Relaxed point defects in BiSbSe3 (Pnma)

Each is one defect in a periodic cell, named by the atoms that it adds and removes. Nearby atoms may have rearranged, and its site needn't be the most stable one. Unless it was free, the lattice is the bulk crystal's, which may come from another functional.

Sb in place of one Bi atom (Bi23Sb25Se72), relaxed in r2SCAN+rVV10:
120
Lattice="-11.9024 0 11.5781 11.9024 0 11.5781 0 12.1959 11.5781" pbc="T T T"
Sb 0.241 1.025 1.912
Se 2.475 1.015 3.529
Se -0.661 3.052 4.306
Sb 1.746 3.056 5.288
Sb -1.786 1.021 6.309
Se 4.421 1.017 6.423
Se 0.629 1.018 7.294
Se 0.637 5.084 7.291
Se -2.515 3.052 8.051
Se 3.433 3.047 9.331
Bi -0.122 3.042 9.644
Bi -0.121 7.114 9.648
Se -5.304 1.016 10.078
Se 6.587 1.017 10.081
Se -5.312 5.083 10.085
Se -1.522 1.01 10.941
Se -1.522 5.077 10.939
Se -1.515 9.152 10.948
Sb -7.717 1.012 11.065
Sb 4.175 1.011 11.069
Sb 4.173 5.075 11.068
Sb 7.715 3.047 12.102
Sb -4.184 3.057 12.094
Sb -4.186 7.126 12.095
Se 1.508 3.059 12.222
Se 1.503 7.143 12.231
Se 1.52 11.241 12.246
Se -6.597 3.05 13.082
Se 5.295 3.053 13.077
Se 5.301 7.113 13.08
Bi 0.108 1.025 13.517
Bi 0.108 5.096 13.514
Bi 0.097 9.179 13.541
Se -3.447 1.018 13.831
Se 8.441 1.018 13.838
Se -3.451 5.086 13.831
Se 8.451 5.081 13.835
Se -3.451 9.152 13.835
Se 2.501 1.014 15.11
Se -9.407 5.077 15.118
Se 2.502 5.08 15.109
Se 2.496 9.148 15.117
Bi -5.831 1.023 15.428
Bi 6.061 1.023 15.412
Bi -5.838 5.091 15.432
Bi 6.06 5.088 15.432
Bi -5.842 9.153 15.432
Bi 6.064 9.151 15.432
Se -0.647 3.05 15.868
Se -0.649 7.119 15.864
Se -0.659 11.175 15.886
Se 7.454 3.047 16.729
Se -4.444 3.05 16.734
Se -4.444 7.116 16.733
Se 7.459 7.112 16.733
Se -4.448 11.182 16.729
Sb 1.771 3.046 16.848
Sb -10.135 7.116 16.853
Sb 1.768 7.107 16.852
Sb 1.749 11.166 16.867
Sb -1.778 1.02 17.884
Sb -1.78 5.086 17.892
Sb 10.125 5.072 17.877
Sb -1.777 9.164 17.877
Se 4.427 1.017 18.014
Se -7.473 5.086 18.009
Se 4.431 5.08 18.01
Se -7.471 9.149 18.01
Se 4.43 9.143 18.01
Se 0.638 1.016 18.864
Se 0.638 5.084 18.864
Se 0.637 9.146 18.871
Bi -6.086 3.042 19.31
Bi 5.827 3.039 19.307
Bi -6.075 7.109 19.312
Bi 5.829 7.107 19.312
Bi -6.076 11.178 19.307
Bi 5.816 11.175 19.309
Se -2.511 3.048 19.632
Se -2.508 7.114 19.628
Se 9.393 7.119 19.629
Se -2.514 11.182 19.628
Se 3.438 3.049 20.912
Se -8.463 7.117 20.911
Se 3.44 7.11 20.91
Se -8.465 11.177 20.913
Se 3.434 11.179 20.91
Bi -0.129 3.027 21.218
Bi -0.122 7.097 21.227
Bi -0.122 11.172 21.223
Se -5.317 5.081 21.657
Se -5.312 9.146 21.663
Se 6.585 9.147 21.656
Se -1.513 5.06 22.528
Se -1.521 9.137 22.518
Se -1.495 1.011 22.554
Sb 4.178 5.078 22.646
Sb -7.725 9.14 22.647
Sb 4.173 9.141 22.647
Sb -4.186 7.116 23.673
Sb -4.185 11.184 23.672
Sb 7.714 11.193 23.68
Se 1.519 3.004 23.824
Se 1.502 7.1 23.809
Se 1.508 11.185 23.801
Se 5.302 7.116 24.657
Se -6.598 11.18 24.66
Se 5.294 11.176 24.656
Bi 0.098 5.067 25.12
Bi 0.108 9.149 25.093
Se -3.451 9.146 25.41
Se 2.503 9.143 26.686
Se -0.648 7.106 27.442
Se -0.647 11.176 27.447
Se -4.443 11.178 28.311
Sb 1.771 11.173 28.426
Sb -1.78 9.147 29.47
Se 0.638 9.147 30.443
Se -2.509 11.185 31.209
Bi -0.129 11.186 32.799

One Bi vacancy (Bi11Sb12Se36, charge -3), relaxed in r2SCAN+rVV10:
59
Lattice="0 0 11.5781 11.9024 0 0 0 12.1959 0" pbc="T T T"
Sb 7.718 3.122 0.527
Se 1.676 3.187 0.473
Sb 7.628 7.174 0.475
Se 1.678 10.917 0.482
Sb 7.743 11.276 0.543
Se 1.462 7.047 0.674
Se 5.255 3.116 1.459
Se 5.258 7.173 1.549
Se 5.278 11.208 1.453
Bi 0.163 4.935 1.861
Bi 0.171 9.18 1.879
Se 8.364 1.079 2.279
Se 8.425 5.132 2.26
Se 8.442 9.2 2.253
Se 2.449 0.982 3.478
Se 2.487 5.015 3.582
Se 2.505 9.124 3.565
Bi 5.885 1.084 3.829
Bi 6.061 9.2 3.838
Bi 6.035 5.183 3.859
Se 11.262 7.081 4.312
Se 11.263 2.993 4.361
Se 11.27 11.165 4.355
Se 7.424 3.1 5.079
Se 7.438 11.311 5.083
Sb 1.805 2.901 5.25
Se 7.451 7.198 5.162
Sb 1.809 11.208 5.226
Sb 1.727 7.049 5.347
Sb 10.171 4.944 6.217
Sb 10.168 9.166 6.24
Sb 10.169 0.959 6.297
Se 4.476 9.179 6.449
Se 4.512 1.026 6.5
Se 4.458 5.061 6.455
Se 0.666 0.971 7.324
Se 0.639 5.067 7.312
Se 0.634 9.089 7.33
Bi 5.955 3.087 7.72
Bi 5.976 11.159 7.713
Bi 5.783 7.126 7.853
Se 9.395 3.006 8.016
Se 9.375 7.087 8.002
Se 9.404 11.153 8.034
Se 3.506 11.226 9.25
Se 3.507 3.064 9.252
Se 3.335 7.151 9.297
Bi 11.678 7.097 9.55
Bi 11.79 2.997 9.767
Bi 11.812 11.193 9.779
Se 6.585 9.154 10.045
Se 6.632 1.057 10.078
Se 6.557 5.141 10.092
Sb 4.198 1.032 11.024
Se 10.324 5.036 10.966
Sb 4.058 9.248 11.045
Se 10.343 9.164 10.964
Se 10.516 0.998 11.129
Sb 4.02 5.002 11.076

One Bi vacancy (Bi11Sb12Se36, charge -1), relaxed in r2SCAN+rVV10:
59
Lattice="0 0 11.5781 11.9024 0 0 0 12.1959 0" pbc="T T T"
Sb 7.688 7.212 0.481
Se 1.674 10.835 0.494
Sb 7.72 3.105 0.601
Sb 7.746 11.266 0.582
Se 1.406 6.858 0.661
Se 0.682 2.128 0.882
Se 5.306 7.18 1.544
Se 5.31 11.241 1.515
Se 5.289 3.128 1.562
Bi 11.77 4.794 1.811
Bi 0.106 9.077 1.766
Se 8.451 1.088 2.31
Se 8.464 5.133 2.289
Se 8.471 9.222 2.265
Se 2.44 4.931 3.394
Se 2.564 1.021 3.47
Se 2.521 9.087 3.466
Bi 5.97 1.114 3.857
Bi 6.051 5.183 3.91
Bi 6.085 9.233 3.906
Se 11.219 7.077 4.288
Se 11.276 11.174 4.295
Se 11.24 3.023 4.408
Sb 1.775 7.026 5.104
Sb 1.811 11.18 5.134
Se 7.485 11.299 5.146
Sb 1.839 2.948 5.18
Se 7.429 3.141 5.196
Se 7.479 7.215 5.189
Sb 10.202 0.921 6.245
Sb 10.187 5.015 6.176
Sb 10.201 9.199 6.321
Se 4.396 5.133 6.444
Se 4.47 1.023 6.503
Se 4.471 9.216 6.475
Se 0.707 0.979 7.292
Se 0.652 5.125 7.292
Se 0.719 9.124 7.328
Bi 5.782 3.105 7.747
Bi 5.97 11.215 7.743
Bi 5.824 7.172 7.8
Se 9.45 2.988 8.004
Se 9.414 7.136 8.017
Se 9.478 11.226 8.115
Bi 11.84 3.112 9.344
Se 3.398 7.19 9.347
Se 3.517 11.261 9.309
Se 3.375 3.142 9.389
Bi 11.733 7.107 9.58
Bi 0.104 11.113 9.662
Se 6.574 1.113 10.091
Se 6.564 5.17 10.125
Se 6.639 9.19 10.074
Se 10.344 5.037 10.864
Se 10.384 9.208 10.917
Sb 4.162 1.105 11.075
Sb 4.15 5.232 11.113
Sb 4.139 9.294 11.097
Se 10.787 1.23 11.163

One Bi vacancy (Bi11Sb12Se36, charge +1), loosely relaxed in r2SCAN+rVV10:
59
Lattice="0 0 11.5781 11.9024 0 0 0 12.1959 0" pbc="T T T"
Sb 7.76 3.058 0.52
Sb 7.74 7.152 0.483
Sb 7.774 11.233 0.529
Se 1.435 7.174 0.749
Se 1.626 11.247 0.673
Se 5.35 3.066 1.522
Se 5.335 7.135 1.495
Se 5.356 11.196 1.506
Se 0.768 1.018 1.684
Bi 0.051 9.266 1.912
Bi 11.849 5.228 2.215
Se 8.496 9.155 2.244
Se 8.53 1.04 2.265
Se 8.493 5.095 2.255
Se 2.447 0.967 3.475
Se 2.449 5.004 3.451
Se 2.441 9.168 3.548
Bi 6.135 1.042 3.766
Bi 6.102 5.111 3.873
Bi 6.103 9.17 3.851
Se 11.201 3.016 4.243
Se 11.221 7.127 4.239
Se 11.184 11.169 4.405
Sb 1.686 3.085 5.249
Se 7.44 3.09 5.215
Se 7.485 7.154 5.173
Se 7.469 11.215 5.167
Sb 1.768 7.16 5.266
Sb 1.711 11.146 5.301
Sb 10.121 0.976 6.206
Sb 10.104 5.077 6.288
Sb 10.108 9.215 6.344
Se 4.335 0.969 6.361
Se 4.366 5.088 6.396
Se 4.416 9.092 6.41
Se 0.649 5.047 7.208
Se 0.67 9.054 7.224
Se 0.606 1.018 7.27
Bi 5.663 3.016 7.69
Bi 5.826 7.089 7.726
Bi 5.75 11.18 7.687
Se 9.39 3.047 8.035
Se 9.445 7.076 8.077
Se 9.443 11.198 8.064
Se 3.408 11.176 9.333
Se 3.307 3.052 9.411
Se 3.421 7.106 9.352
Bi 11.712 3.027 9.455
Bi 11.82 11.255 9.619
Bi 11.811 7.102 9.71
Se 6.59 1.023 10.04
Se 6.568 5.064 10.063
Se 6.61 9.148 10.056
Se 10.421 9.2 10.916
Se 10.518 5.025 11.02
Sb 4.203 0.981 11.063
Se 10.585 1.044 11.054
Sb 4.181 5.081 11.089
Sb 4.211 9.103 11.067

One Bi vacancy (Bi11Sb12Se36, charge -2, atomic moments summing to 0.6 μB), relaxed in r2SCAN+rVV10:
59
Lattice="0 0 11.5781 11.9024 0 0 0 12.1959 0" pbc="T T T"
Sb 7.676 7.215 0.506
Se 1.689 10.849 0.512
Sb 7.746 11.295 0.55
Se 1.215 2.683 0.62
Sb 7.708 3.123 0.596
Se 1.447 6.906 0.636
Se 5.259 3.137 1.533
Se 5.279 7.194 1.536
Se 5.304 11.239 1.487
Bi 0.025 4.84 1.824
Bi 0.148 9.084 1.814
Se 8.405 1.092 2.304
Se 8.428 5.155 2.293
Se 8.457 9.229 2.267
Se 2.487 0.941 3.469
Se 2.463 4.951 3.471
Se 2.52 9.072 3.52
Bi 5.91 1.113 3.855
Bi 6.02 5.204 3.892
Bi 6.073 9.244 3.885
Se 11.232 7.056 4.3
Se 11.279 11.141 4.311
Se 11.25 2.981 4.351
Se 7.4 3.14 5.137
Se 7.459 11.323 5.127
Sb 1.816 2.892 5.187
Sb 1.746 7.016 5.228
Se 7.459 7.225 5.177
Sb 1.813 11.159 5.189
Sb 10.184 4.954 6.192
Sb 10.198 9.167 6.25
Sb 10.189 0.92 6.279
Se 4.476 1.042 6.512
Se 4.415 5.127 6.461
Se 4.473 9.22 6.48
Se 0.691 0.961 7.305
Se 0.647 5.062 7.295
Se 0.683 9.064 7.302
Bi 5.848 3.114 7.737
Bi 5.822 7.176 7.815
Bi 5.968 11.21 7.753
Se 9.388 2.963 8.007
Se 9.393 7.091 7.987
Se 9.466 11.17 8.075
Se 3.429 3.135 9.332
Se 3.389 7.192 9.329
Se 3.512 11.274 9.297
Bi 11.694 7.082 9.54
Bi 11.782 3.05 9.565
Bi 0.034 11.142 9.724
Se 6.601 1.111 10.099
Se 6.548 5.173 10.126
Se 6.631 9.199 10.054
Se 10.3 5.039 10.902
Se 10.381 9.174 10.937
Sb 4.171 1.132 11.064
Sb 4.112 5.205 11.081
Sb 4.12 9.318 11.093
Se 10.74 1.035 11.18

One Bi vacancy (Bi11Sb12Se36, atomic moments summing to 0.7 μB), relaxed in r2SCAN+rVV10:
59
Lattice="0 0 11.5781 11.9024 0 0 0 12.1959 0" pbc="T T T"
Sb 7.666 7.153 0.489
Se 1.691 10.778 0.539
Sb 7.701 3.068 0.572
Sb 7.721 11.207 0.558
Se 1.383 6.86 0.724
Se 0.904 2.17 0.954
Se 5.283 7.135 1.549
Se 5.303 11.192 1.525
Se 5.287 3.086 1.566
Bi 0.055 9.073 1.8
Bi 11.775 4.826 1.948
Se 8.47 1.051 2.286
Se 8.443 5.09 2.285
Se 8.458 9.171 2.255
Se 2.368 1.017 3.439
Se 2.412 4.915 3.434
Se 2.469 9.063 3.5
Bi 6.057 1.073 3.82
Bi 6.052 5.14 3.932
Bi 6.083 9.189 3.909
Se 11.172 7.034 4.315
Se 11.188 11.138 4.316
Se 11.16 3.01 4.426
Sb 1.739 7.012 5.137
Sb 1.731 2.949 5.22
Se 7.422 3.097 5.233
Se 7.468 7.172 5.214
Sb 1.703 11.118 5.162
Se 7.481 11.251 5.162
Sb 10.139 5.032 6.221
Sb 10.138 0.89 6.302
Se 4.383 0.967 6.433
Se 4.351 5.102 6.443
Sb 10.164 9.189 6.388
Se 4.444 9.171 6.467
Se 0.667 0.955 7.294
Se 0.64 5.091 7.289
Se 0.726 9.129 7.307
Bi 5.682 3.042 7.734
Bi 5.903 11.189 7.725
Bi 5.792 7.131 7.806
Se 9.416 2.944 8.069
Se 9.426 7.115 8.071
Se 9.468 11.204 8.171
Bi 11.826 3.103 9.32
Se 3.477 11.223 9.321
Se 3.308 3.088 9.416
Se 3.368 7.147 9.365
Bi 11.753 7.077 9.657
Bi 0.162 11.094 9.706
Se 6.549 1.07 10.078
Se 6.528 5.113 10.116
Se 6.626 9.159 10.056
Se 10.39 5.01 10.916
Se 10.393 9.197 10.921
Sb 4.153 1.06 11.091
Sb 4.124 5.189 11.125
Sb 4.136 9.245 11.098
Se 10.983 1.227 11.344

Sb in place of one Se atom (Bi12Sb13Se35, charge -1), loosely relaxed in r2SCAN+rVV10:
60
Lattice="0 0 11.5781 11.9024 0 0 0 12.1959 0" pbc="T T T"
Sb 7.757 3.063 0.517
Sb 7.722 7.126 0.518
Sb 7.759 11.192 0.513
Se 1.487 3.042 0.605
Se 1.493 7.07 0.632
Se 1.495 11.111 0.613
Se 5.328 3.054 1.498
Se 5.297 7.116 1.49
Se 5.333 11.19 1.495
Bi 0.076 5.061 1.916
Bi 0.082 9.116 1.914
Bi 0.132 0.992 1.991
Se 8.502 1.018 2.243
Se 8.456 5.092 2.273
Se 8.456 9.145 2.269
Sb 2.708 1.015 3.413
Se 2.476 5.11 3.533
Se 2.485 9.095 3.534
Bi 6.073 1.043 3.823
Bi 6.046 5.108 3.857
Bi 6.049 9.174 3.854
Se 11.286 3.052 4.312
Se 11.23 7.115 4.296
Se 11.295 11.168 4.314
Se 7.46 3.111 5.142
Se 7.448 7.15 5.146
Se 7.466 11.18 5.146
Sb 1.847 11.141 5.245
Sb 1.834 3.052 5.253
Sb 1.729 7.094 5.289
Sb 10.181 1.036 6.299
Sb 10.11 5.097 6.332
Sb 10.122 9.173 6.33
Se 4.477 0.979 6.44
Se 4.433 5.046 6.44
Se 4.433 9.117 6.441
Se 0.67 1.019 7.314
Se 0.582 5.145 7.376
Se 0.592 9.094 7.372
Bi 5.857 3.029 7.734
Bi 5.836 7.087 7.726
Bi 5.864 11.143 7.723
Se 9.385 3.046 8.025
Se 9.398 11.204 8.031
Se 9.327 7.128 8.059
Se 3.447 3.04 9.313
Se 3.421 7.111 9.319
Se 3.45 11.179 9.316
Bi 11.773 3.064 9.644
Bi 11.742 7.131 9.602
Bi 11.781 11.204 9.636
Se 6.612 1.016 10.087
Se 6.595 5.08 10.077
Se 6.6 9.137 10.078
Se 10.364 1.048 10.89
Se 10.336 5.095 10.946
Se 10.345 9.205 10.949
Sb 4.192 0.996 11.061
Sb 4.172 5.063 11.054
Sb 4.178 9.13 11.055

Sb in place of one Se atom (Bi12Sb13Se35, charge +1), relaxed in r2SCAN+rVV10:
60
Lattice="0 0 11.5781 11.9024 0 0 0 12.1959 0" pbc="T T T"
Sb 7.725 3.131 0.471
Sb 7.779 7.12 0.481
Sb 7.735 11.146 0.465
Se 1.518 3.071 0.646
Se 1.518 7.081 0.636
Se 1.59 11.131 0.599
Se 5.291 7.212 1.464
Se 5.326 11.145 1.498
Se 5.334 3.092 1.574
Bi 0.205 0.994 1.904
Bi 0.138 9.151 1.913
Bi 0.066 5.08 1.954
Se 8.459 1.004 2.23
Se 8.428 5.114 2.289
Se 8.473 9.148 2.259
Bi 6.093 1.009 3.542
Se 2.467 5.092 3.539
Se 2.513 9.141 3.533
Se 2.565 1.017 3.575
Bi 6.084 9.132 3.82
Bi 6.051 5.044 3.949
Se 11.233 3.043 4.242
Se 11.215 11.202 4.239
Se 11.26 7.144 4.3
Se 7.48 11.214 5.075
Se 7.336 2.983 5.187
Se 7.489 7.12 5.164
Sb 1.726 11.159 5.24
Sb 1.725 3.072 5.275
Sb 1.779 7.106 5.268
Sb 10.083 1.056 6.265
Sb 10.125 5.13 6.28
Sb 10.149 9.188 6.301
Se 4.419 4.996 6.472
Se 4.466 9.029 6.487
Sb 4.014 0.682 6.897
Se 0.587 1.046 7.247
Se 0.637 5.088 7.262
Se 0.655 9.175 7.305
Bi 6.137 10.983 7.503
Bi 5.892 7.009 7.671
Bi 5.831 2.942 7.816
Se 9.38 3.074 8.018
Se 9.432 7.136 8.03
Se 9.432 11.229 8.033
Se 3.313 11.615 9.142
Se 3.428 3.143 9.38
Se 3.481 7.053 9.357
Bi 11.741 3.083 9.636
Bi 11.805 7.152 9.639
Bi 11.831 11.234 9.629
Se 6.595 1.036 10.14
Se 6.672 9.081 10.125
Se 6.608 5.08 10.196
Se 10.364 5.144 10.936
Se 10.404 9.198 10.931
Se 10.39 1.058 10.976
Sb 4.159 1.108 11.074
Sb 4.15 5.085 11.098
Sb 4.314 8.923 11.161

Sb in place of one Se atom (Bi12Sb13Se35, atomic moments summing to 0.6 μB), relaxed in r2SCAN+rVV10:
60
Lattice="0 0 11.5781 11.9024 0 0 0 12.1959 0" pbc="T T T"
Sb 7.71 3.069 0.522
Sb 7.716 7.13 0.505
Sb 7.699 11.19 0.516
Se 1.518 7.116 0.623
Se 1.528 3.031 0.684
Se 1.49 11.138 0.658
Se 5.296 3.055 1.504
Se 5.294 7.113 1.48
Se 5.29 11.19 1.504
Bi 0.039 9.122 1.898
Bi 0.079 1.009 1.954
Bi 0.115 5.093 1.979
Se 8.47 5.092 2.25
Se 8.48 1.018 2.253
Se 8.449 9.144 2.254
Se 2.505 0.966 3.504
Se 2.513 5.178 3.485
Se 2.471 9.111 3.504
Bi 6.102 1.049 3.849
Bi 6.065 5.112 3.855
Bi 6.049 9.169 3.856
Se 11.207 11.177 4.25
Se 11.303 3.046 4.275
Se 11.237 7.116 4.305
Se 7.473 3.111 5.146
Se 7.464 7.153 5.146
Se 7.456 11.191 5.143
Sb 1.83 2.994 5.25
Sb 1.768 7.092 5.25
Sb 1.718 11.161 5.191
Sb 10.101 1.013 6.325
Sb 10.169 5.066 6.309
Sb 10.122 9.148 6.331
Se 4.474 0.983 6.406
Se 4.431 5.051 6.419
Se 4.421 9.115 6.426
Sb 0.894 1.02 7.343
Se 0.687 5.041 7.275
Se 0.646 9.177 7.278
Bi 5.835 3.031 7.724
Bi 5.828 7.094 7.708
Bi 5.835 11.142 7.727
Se 9.433 7.096 8.035
Se 9.441 3.045 8.06
Se 9.392 11.179 8.064
Se 3.433 3.061 9.317
Se 3.43 7.111 9.309
Se 3.428 11.165 9.32
Bi 11.825 7.135 9.646
Bi 11.806 3.083 9.732
Bi 11.784 11.2 9.684
Se 6.583 1.012 10.064
Se 6.6 5.076 10.061
Se 6.591 9.146 10.068
Se 10.345 9.118 10.937
Sb 4.167 1.008 11.043
Se 10.369 1.059 10.959
Se 10.384 5.153 10.951
Sb 4.192 5.093 11.066
Sb 4.172 9.119 11.059

Sb in place of one Se atom (Bi12Sb13Se35, charge +3), relaxed in r2SCAN+rVV10:
60
Lattice="0 0 11.5781 11.9024 0 0 0 12.1959 0" pbc="T T T"
Sb 7.691 3.201 0.478
Sb 7.736 7.229 0.523
Sb 7.654 11.328 0.559
Se 1.51 7.051 0.71
Se 1.405 2.897 0.767
Se 1.434 11.287 0.819
Se 5.31 3.079 1.523
Se 5.306 7.149 1.513
Bi 11.46 1.038 1.749
Se 5.167 10.965 1.768
Bi 0.028 5.043 1.909
Bi 0.006 9.064 2.072
Se 8.436 1.068 2.27
Se 8.466 5.135 2.261
Se 8.456 9.24 2.266
Sb 3.095 0.329 2.451
Se 2.553 8.955 3.439
Se 2.455 5.087 3.578
Bi 6.077 5.115 3.826
Bi 6.142 9.121 4.04
Bi 6.158 1.063 4.086
Se 11.422 11.213 4.216
Se 11.268 3.016 4.334
Se 11.251 7.091 4.314
Sb 2.022 11.084 4.94
Se 7.505 3.134 5.231
Se 7.52 7.063 5.237
Sb 1.803 7.109 5.25
Se 7.524 11.219 5.28
Sb 1.692 3.285 5.456
Sb 10.2 1.057 6.302
Sb 10.093 5.1 6.311
Sb 10.242 9.12 6.293
Se 4.373 1.019 6.421
Se 4.405 5.076 6.44
Se 4.403 9.099 6.482
Se 0.7 5.034 7.229
Se 0.68 1.028 7.337
Se 0.728 9.158 7.325
Bi 5.79 3.073 7.728
Bi 5.832 7.095 7.756
Bi 5.737 11.181 7.788
Se 9.445 3.042 8.049
Se 9.505 7.109 8.036
Se 9.459 11.136 8.03
Se 3.357 3.105 9.32
Se 3.412 7.092 9.341
Se 3.332 11.212 9.333
Bi 11.825 11.19 9.37
Bi 11.817 3.051 9.632
Bi 11.851 7.203 9.769
Se 6.583 1.035 10.068
Se 6.588 5.097 10.108
Se 6.538 9.193 10.126
Se 10.273 1.016 10.802
Sb 4.13 1.125 10.908
Se 10.398 5.127 10.931
Sb 4.101 9.077 11.038
Se 10.473 9.234 11.007
Sb 4.201 5.127 11.179

Sb in place of one Se atom (Bi12Sb13Se35, charge +2, atomic moments summing to 0.5 μB), relaxed in r2SCAN+rVV10:
60
Lattice="0 0 11.5781 11.9024 0 0 0 12.1959 0" pbc="T T T"
Sb 7.712 3.078 0.439
Sb 7.752 11.163 0.443
Sb 7.77 7.112 0.499
Se 1.542 7.107 0.711
Se 1.416 2.981 0.756
Se 1.584 11.421 1.002
Se 5.333 3.047 1.505
Se 5.352 7.122 1.489
Se 5.359 11.155 1.505
Bi 11.514 1.094 1.827
Bi 0.029 5.113 1.896
Bi 0.094 9.134 2.115
Se 8.484 1 2.199
Se 8.489 5.073 2.231
Se 8.534 9.142 2.223
Sb 2.772 0.561 2.981
Se 2.458 5.143 3.545
Se 2.54 9.076 3.535
Bi 6.109 5.097 3.829
Bi 6.156 1.034 3.893
Bi 6.169 9.157 3.856
Se 11.195 3.06 4.271
Se 11.26 7.16 4.328
Se 11.267 11.177 4.291
Se 7.494 3.091 5.189
Se 7.511 7.113 5.169
Sb 1.822 11.132 5.196
Se 7.512 11.209 5.207
Sb 1.654 3.279 5.324
Sb 1.812 7.132 5.266
Se 4.352 0.977 6.336
Sb 10.146 1.06 6.309
Sb 10.087 5.082 6.322
Sb 10.179 9.104 6.323
Se 4.407 5.036 6.402
Se 4.431 9.075 6.398
Se 0.717 5.011 7.167
Se 0.669 1.035 7.265
Se 0.66 9.115 7.387
Bi 5.759 3.009 7.695
Bi 5.826 7.07 7.707
Bi 5.725 11.155 7.696
Se 9.452 3.06 8.063
Se 9.501 7.051 8.07
Se 9.459 11.188 8.059
Se 3.382 3.04 9.34
Se 3.433 7.097 9.324
Se 3.369 11.175 9.356
Bi 11.852 11.213 9.385
Bi 11.87 3.079 9.657
Bi 0.001 7.19 9.759
Se 6.615 0.998 10.044
Se 6.599 9.144 10.034
Se 6.591 5.047 10.053
Se 10.36 1.075 10.823
Se 10.414 5.12 10.936
Sb 4.207 1.014 11.03
Se 10.565 9.247 10.981
Sb 4.189 5.077 11.083
Sb 4.204 9.097 11.063

One interstitial Se atom (Bi12Sb12Se37, charge -2), relaxed in r2SCAN+rVV10:
61
Lattice="0 0 11.5781 11.9024 0 0 0 12.1959 0" pbc="T T T"
Sb 8.106 3.065 0.286
Sb 7.71 7.108 0.497
Sb 7.72 11.171 0.495
Se 1.479 7.135 0.615
Se 1.455 11.13 0.607
Se 1.475 3.032 0.766
Se 5.64 2.977 1.03
Se 5.294 7.053 1.462
Se 5.298 11.21 1.465
Bi 0.017 9.137 1.852
Bi 11.87 0.997 1.99
Bi 0.007 5.096 1.979
Se 8.554 1.043 2.161
Se 8.491 5.013 2.175
Se 8.439 9.138 2.228
Se 4.078 3.048 3.395
Se 2.27 0.665 3.595
Se 2.305 5.464 3.628
Se 2.34 9.165 3.569
Bi 6.067 1.078 3.863
Bi 6.005 5.068 3.926
Bi 6.047 9.159 3.912
Se 11.336 3.055 4.176
Se 11.068 7.211 4.399
Se 11.066 11.124 4.41
Sb 1.985 3.07 5.094
Se 7.542 3.092 5.145
Se 7.528 7.253 5.202
Se 7.502 11.105 5.188
Sb 1.597 7.268 5.373
Sb 1.588 11.073 5.357
Se 4.461 0.942 6.341
Se 4.361 9.073 6.344
Sb 9.932 9.175 6.316
Sb 10.132 1.05 6.383
Se 4.464 5.075 6.398
Sb 10.142 5.112 6.373
Se 0.632 1.036 7.363
Se 0.644 5.104 7.35
Se 0.448 9.153 7.4
Bi 5.861 2.998 7.667
Bi 5.85 7.137 7.702
Bi 5.809 11.103 7.684
Se 9.438 3.076 8.117
Se 9.359 7.036 8.098
Se 9.328 11.287 8.091
Se 3.442 3.019 9.254
Se 3.42 7.093 9.281
Se 3.395 11.119 9.266
Bi 11.823 7.161 9.61
Bi 11.802 11.18 9.602
Bi 11.87 3.078 9.652
Se 6.62 0.91 9.877
Se 6.652 5.094 9.914
Se 6.573 9.122 10.061
Se 10.441 1.063 10.901
Se 10.444 5.134 10.925
Se 10.306 9.181 10.903
Sb 4.26 1.001 11.013
Sb 4.285 4.982 11.025
Sb 4.126 9.093 11.008

One interstitial Se atom (Bi12Sb12Se37), loosely relaxed in r2SCAN+rVV10:
61
Lattice="0 0 11.5781 11.9024 0 0 0 12.1959 0" pbc="T T T"
Sb 7.745 2.605 0.266
Sb 7.624 10.912 0.406
Sb 7.697 7.06 0.512
Se 1.576 3.112 0.627
Se 1.565 7.238 0.642
Se 1.505 11.268 0.651
Se 5.217 11.033 1.434
Se 5.433 2.974 1.489
Se 5.271 6.988 1.469
Bi 0.146 5.133 1.887
Bi 0.108 9.223 1.94
Bi 0.142 1.121 1.956
Se 8.431 0.654 2.087
Se 9.369 3.542 2.17
Se 8.397 9.064 2.218
Se 8.6 5.702 2.746
Se 2.521 1.131 3.545
Se 2.501 9.261 3.533
Se 2.577 5.159 3.57
Bi 6.076 0.942 3.785
Bi 5.987 5.024 3.941
Bi 5.967 9.098 3.876
Se 11.327 7.209 4.291
Se 11.262 11.311 4.282
Se 11.432 3.159 4.423
Se 7.453 2.961 5.113
Se 7.46 11.092 5.106
Se 7.381 7.134 5.224
Sb 1.828 7.238 5.282
Sb 1.777 11.3 5.278
Sb 1.939 3.162 5.355
Sb 10.197 1.192 6.29
Sb 10.2 5.231 6.299
Sb 10.152 9.283 6.288
Se 4.445 0.832 6.364
Se 4.377 8.964 6.421
Se 4.468 4.913 6.461
Se 0.686 1.105 7.326
Se 0.7 5.213 7.301
Se 0.667 9.271 7.256
Bi 5.86 2.874 7.725
Bi 5.787 11.016 7.658
Bi 5.835 6.976 7.8
Se 9.449 3.191 8.032
Se 9.451 7.24 8.037
Se 9.425 11.285 8.014
Se 3.44 2.907 9.268
Se 3.411 6.943 9.311
Se 3.38 11.023 9.288
Bi 11.837 3.189 9.635
Bi 11.79 11.278 9.607
Bi 11.844 7.267 9.65
Se 6.516 0.745 9.932
Se 6.628 4.921 9.978
Se 6.546 8.942 10.022
Se 10.431 1.161 10.915
Se 10.448 5.272 10.945
Sb 4.133 0.79 11.012
Sb 4.234 4.867 11.025
Se 10.385 9.275 10.954
Sb 4.119 8.93 11.062
